Relaxed structures: Au(111) on YAlO3(010) (orthorhombic perovskite structure)

The metal film is strained to fit the substrate, and the learned potential PET-MAD placed it. DFT then relaxed the substrate's upper half and the film's two nearest planes, with the rest of the film rigid.

The substrate's slab alone (32 Al, 96 O and 32 Y atoms), relaxed in r2SCAN+rVV10:
160
Lattice="5.1685 0 0 0 21.2419 0 0 0 34.9644" pbc="T T F"
O 2.611 0.68 5.5
O 2.611 5.991 5.5
O 2.611 11.301 5.5
O 2.611 16.612 5.5
Al 2.861 2.301 5.73
Al 2.861 7.611 5.73
Al 2.861 12.922 5.73
Al 2.861 18.232 5.73
O 4.263 3.211 5.828
O 4.263 8.521 5.828
O 4.263 13.832 5.828
O 4.263 19.142 5.828
O 2.119 2.796 7.29
O 2.119 8.107 7.29
O 2.119 13.417 7.29
O 2.119 18.728 7.29
Y 2.614 5.021 7.372
Y 2.614 10.331 7.372
Y 2.614 15.642 7.372
Y 2.614 20.952 7.372
O 0.429 0.174 7.537
O 0.429 5.485 7.537
O 0.429 10.795 7.537
O 0.429 16.106 7.537
Y 0.009 2.385 7.584
Y 0.009 7.695 7.584
Y 0.009 13.006 7.584
Y 0.009 18.316 7.584
O 3.587 1.106 8.958
O 4.065 3.738 9.005
O 3.587 6.417 8.958
O 4.065 9.049 9.005
O 3.587 11.727 8.958
O 4.065 14.359 9.005
O 3.587 17.038 8.958
O 4.065 19.67 9.005
Al 5.154 5.301 9.292
Al 5.154 10.612 9.292
Al 5.154 15.922 9.292
Al 5.154 21.233 9.292
Al 2.595 2.661 9.37
Al 2.595 7.971 9.37
Al 2.595 13.282 9.37
Al 2.595 18.592 9.37
O 1.494 4.165 9.636
O 1.494 9.476 9.636
O 1.494 14.786 9.636
O 1.494 20.097 9.636
O 1.072 1.573 9.689
O 1.072 6.883 9.689
O 1.072 12.194 9.689
O 1.072 17.504 9.689
Y 2.508 0.27 11.145
Y 2.508 5.581 11.145
Y 2.508 10.891 11.145
Y 2.508 16.202 11.145
O 3.026 2.537 11.182
Y 0.062 2.936 11.189
O 4.732 5.204 11.152
O 3.026 7.848 11.182
Y 0.062 8.246 11.189
O 4.732 10.515 11.152
O 3.026 13.158 11.182
Y 0.062 13.556 11.189
O 4.732 15.825 11.152
O 3.026 18.469 11.182
Y 0.062 18.867 11.189
O 4.732 21.136 11.152
O 1.067 1.557 12.687
O 1.517 4.212 12.687
O 1.067 6.868 12.687
O 1.517 9.523 12.687
O 1.067 12.178 12.687
O 1.517 14.833 12.687
O 1.067 17.489 12.687
O 1.517 20.144 12.687
Al 0 0 13.01
Al 2.584 2.655 13.01
Al 0 5.311 13.01
Al 2.584 7.966 13.01
Al 0 10.621 13.01
Al 2.584 13.276 13.01
Al 0 15.931 13.01
Al 2.584 18.587 13.01
O 3.655 1.101 13.331
O 4.101 3.756 13.341
O 3.655 6.411 13.332
O 4.102 9.066 13.341
O 3.655 11.721 13.331
O 4.102 14.376 13.341
O 3.655 17.032 13.331
O 4.102 19.687 13.341
O 0.442 0.121 14.84
Y 2.646 5.03 14.83
O 0.442 5.429 14.839
Y 2.649 10.342 14.832
O 0.445 10.738 14.84
Y 2.648 15.651 14.832
O 0.445 16.051 14.84
Y 2.646 20.959 14.829
Y 5.093 2.385 14.877
O 2.146 2.762 14.87
Y 5.094 7.696 14.876
O 2.148 8.072 14.869
Y 5.095 13.007 14.877
O 2.149 13.379 14.869
Y 5.094 18.316 14.879
O 2.147 18.691 14.87
O 3.65 1.082 16.33
O 3.654 6.392 16.332
O 3.66 11.701 16.331
O 3.656 17.012 16.33
O 4.077 3.8 16.383
O 4.081 9.108 16.386
O 4.081 14.42 16.381
O 4.075 19.733 16.377
Al 0.007 5.303 16.65
Al 2.574 2.664 16.73
Al 2.572 7.975 16.729
Al 0.014 10.614 16.652
Al 2.576 13.286 16.729
Al 0.011 15.925 16.654
Al 2.579 18.595 16.731
Al 0.003 21.234 16.651
O 1.478 4.225 17.017
O 1.484 9.536 17.018
O 1.484 14.848 17.013
O 1.478 20.158 17.014
O 1 1.549 17.07
O 1.003 6.857 17.064
O 1.007 12.167 17.068
O 1.005 17.481 17.074
Y 2.578 0.27 18.428
Y 2.586 5.58 18.432
Y 2.597 10.894 18.439
Y 2.592 16.203 18.434
O 3.02 2.478 18.486
O 3.014 7.787 18.484
O 3.021 13.099 18.482
O 3.028 18.411 18.484
Y 0.033 8.252 18.648
Y 0.048 2.95 18.66
O 4.692 5.172 18.722
O 4.705 10.474 18.729
Y 0.046 13.565 18.658
O 4.697 15.782 18.72
Y 0.065 18.886 18.677
O 4.678 21.104 18.714
O 1.616 20.596 20.137
O 1.647 4.707 20.164
O 1.677 10.057 20.191
O 1.657 15.33 20.168
Al 0.26 0.33 20.271
Al 0.271 5.655 20.28
Al 0.277 10.967 20.289
Al 0.271 16.262 20.281
O 0.059 1.952 20.523
O 0.04 7.272 20.519
O 0.016 12.584 20.527
O 0.033 17.879 20.532

The substrate's slab alone (32 Al, 96 O and 32 Y atoms), relaxed in r2SCAN+rVV10:
160
Lattice="5.1685 0 0 0 21.2419 0 0 0 34.9644" pbc="T T F"
O 2.611 0.68 5.5
O 2.611 5.991 5.5
O 2.611 11.301 5.5
O 2.611 16.612 5.5
Al 2.861 2.301 5.73
Al 2.861 7.611 5.73
Al 2.861 12.922 5.73
Al 2.861 18.232 5.73
O 4.263 3.211 5.828
O 4.263 8.521 5.828
O 4.263 13.832 5.828
O 4.263 19.142 5.828
O 2.119 2.796 7.29
O 2.119 8.107 7.29
O 2.119 13.417 7.29
O 2.119 18.728 7.29
Y 2.614 5.021 7.372
Y 2.614 10.331 7.372
Y 2.614 15.642 7.372
Y 2.614 20.952 7.372
O 0.429 0.174 7.537
O 0.429 5.485 7.537
O 0.429 10.795 7.537
O 0.429 16.106 7.537
Y 0.009 2.385 7.584
Y 0.009 7.695 7.584
Y 0.009 13.006 7.584
Y 0.009 18.316 7.584
O 3.587 1.106 8.958
O 4.065 3.738 9.005
O 3.587 6.417 8.958
O 4.065 9.049 9.005
O 3.587 11.727 8.958
O 4.065 14.359 9.005
O 3.587 17.038 8.958
O 4.065 19.67 9.005
Al 5.154 5.301 9.292
Al 5.154 10.612 9.292
Al 5.154 15.922 9.292
Al 5.154 21.233 9.292
Al 2.595 2.661 9.37
Al 2.595 7.971 9.37
Al 2.595 13.282 9.37
Al 2.595 18.592 9.37
O 1.494 4.165 9.636
O 1.494 9.476 9.636
O 1.494 14.786 9.636
O 1.494 20.097 9.636
O 1.072 1.573 9.689
O 1.072 6.883 9.689
O 1.072 12.194 9.689
O 1.072 17.504 9.689
Y 2.508 0.27 11.145
Y 2.508 5.581 11.145
Y 2.508 10.891 11.145
Y 2.508 16.202 11.145
O 3.026 2.537 11.182
Y 0.062 2.936 11.189
O 4.732 5.204 11.152
O 3.026 7.848 11.182
Y 0.062 8.246 11.189
O 4.732 10.515 11.152
O 3.026 13.158 11.182
Y 0.062 13.556 11.189
O 4.732 15.825 11.152
O 3.026 18.469 11.182
Y 0.062 18.867 11.189
O 4.732 21.136 11.152
O 1.067 1.557 12.687
O 1.517 4.212 12.687
O 1.067 6.868 12.687
O 1.517 9.523 12.687
O 1.067 12.178 12.687
O 1.517 14.833 12.687
O 1.067 17.489 12.687
O 1.517 20.144 12.687
Al 0 0 13.011
Al 2.584 2.655 13.011
Al 0 5.311 13.011
Al 2.584 7.966 13.011
Al 0 10.621 13.011
Al 2.584 13.276 13.011
Al 0 15.931 13.011
Al 2.584 18.587 13.011
O 3.651 1.098 13.334
O 4.101 3.753 13.334
O 3.651 6.409 13.334
O 4.101 9.064 13.334
O 3.651 11.719 13.334
O 4.101 14.374 13.334
O 3.651 17.029 13.334
O 4.101 19.685 13.334
O 0.442 0.116 14.837
Y 2.646 5.028 14.831
O 0.442 5.427 14.837
Y 2.646 10.339 14.831
O 0.442 10.737 14.837
Y 2.646 15.649 14.831
O 0.442 16.048 14.837
Y 2.646 20.96 14.831
Y 5.093 2.383 14.874
O 2.147 2.76 14.868
Y 5.093 7.694 14.874
O 2.147 8.07 14.868
Y 5.093 13.004 14.874
O 2.147 13.381 14.868
Y 5.093 18.315 14.874
O 2.147 18.691 14.868
O 3.656 1.08 16.329
O 3.656 6.39 16.329
O 3.656 11.701 16.329
O 3.656 17.011 16.329
O 4.078 3.798 16.382
O 4.078 9.108 16.382
O 4.078 14.419 16.382
O 4.078 19.729 16.382
Al 0.01 5.302 16.648
Al 0.01 10.612 16.648
Al 0.01 15.923 16.648
Al 0.01 21.233 16.648
Al 2.57 2.661 16.726
Al 2.57 7.972 16.726
Al 2.57 13.282 16.726
Al 2.57 18.593 16.726
O 1.48 4.224 17.013
O 1.48 9.535 17.013
O 1.48 14.845 17.013
O 1.48 20.156 17.013
O 1.003 1.546 17.062
O 1.003 6.856 17.062
O 1.003 12.167 17.062
O 1.003 17.477 17.062
Y 2.593 0.266 18.434
Y 2.593 5.576 18.434
Y 2.593 10.886 18.434
Y 2.593 16.197 18.434
O 3.014 2.477 18.48
O 3.014 7.787 18.48
O 3.014 13.098 18.48
O 3.014 18.408 18.48
Y 0.033 2.94 18.647
Y 0.033 8.251 18.647
Y 0.033 13.561 18.647
Y 0.033 18.872 18.647
O 4.702 5.165 18.727
O 4.702 10.476 18.727
O 4.702 15.786 18.727
O 4.702 21.097 18.727
O 1.675 4.742 20.184
O 1.675 10.053 20.184
O 1.675 15.363 20.184
O 1.675 20.674 20.184
Al 0.276 0.346 20.286
Al 0.276 5.657 20.286
Al 0.276 10.967 20.286
Al 0.276 16.278 20.286
O 0.031 1.967 20.517
O 0.031 7.277 20.517
O 0.031 12.588 20.517
O 0.031 17.898 20.517

The strained film alone (56 Au atoms), relaxed in r2SCAN+rVV10:
56
Lattice="5.1685 0 0 0 21.2419 0 0 0 34.9644" pbc="T T F"
Au 2.631 0.67 23.026
Au 0.046 2.187 23.026
Au 2.631 3.705 23.026
Au 0.046 5.222 23.026
Au 2.631 6.739 23.026
Au 0.046 8.256 23.026
Au 2.631 9.774 23.026
Au 0.046 11.291 23.026
Au 2.631 12.808 23.026
Au 0.046 14.325 23.026
Au 2.631 15.843 23.026
Au 0.046 17.36 23.026
Au 2.631 18.877 23.026
Au 0.046 20.395 23.026
Au 4.384 0.671 25.286
Au 1.8 2.189 25.286
Au 4.384 3.706 25.286
Au 1.8 5.223 25.286
Au 4.384 6.74 25.286
Au 1.8 8.258 25.286
Au 4.384 9.775 25.286
Au 1.8 11.292 25.286
Au 4.384 12.809 25.286
Au 1.8 14.327 25.286
Au 4.384 15.844 25.286
Au 1.8 17.361 25.286
Au 4.384 18.879 25.286
Au 1.8 20.396 25.286
Au 0.974 0.675 27.539
Au 3.558 2.192 27.539
Au 0.974 3.71 27.539
Au 3.558 5.227 27.539
Au 0.974 6.744 27.539
Au 3.558 8.261 27.539
Au 0.974 9.779 27.539
Au 3.558 11.296 27.539
Au 0.974 12.813 27.539
Au 3.558 14.331 27.539
Au 0.974 15.848 27.539
Au 3.558 17.365 27.539
Au 0.974 18.882 27.539
Au 3.558 20.4 27.539
Au 2.697 0.675 29.906
Au 0.113 2.192 29.906
Au 2.697 3.71 29.906
Au 0.113 5.227 29.906
Au 2.697 6.744 29.906
Au 0.113 8.261 29.906
Au 2.697 9.779 29.906
Au 0.113 11.296 29.906
Au 2.697 12.813 29.906
Au 0.113 14.331 29.906
Au 2.697 15.848 29.906
Au 0.113 17.365 29.906
Au 2.697 18.882 29.906
Au 0.113 20.4 29.906
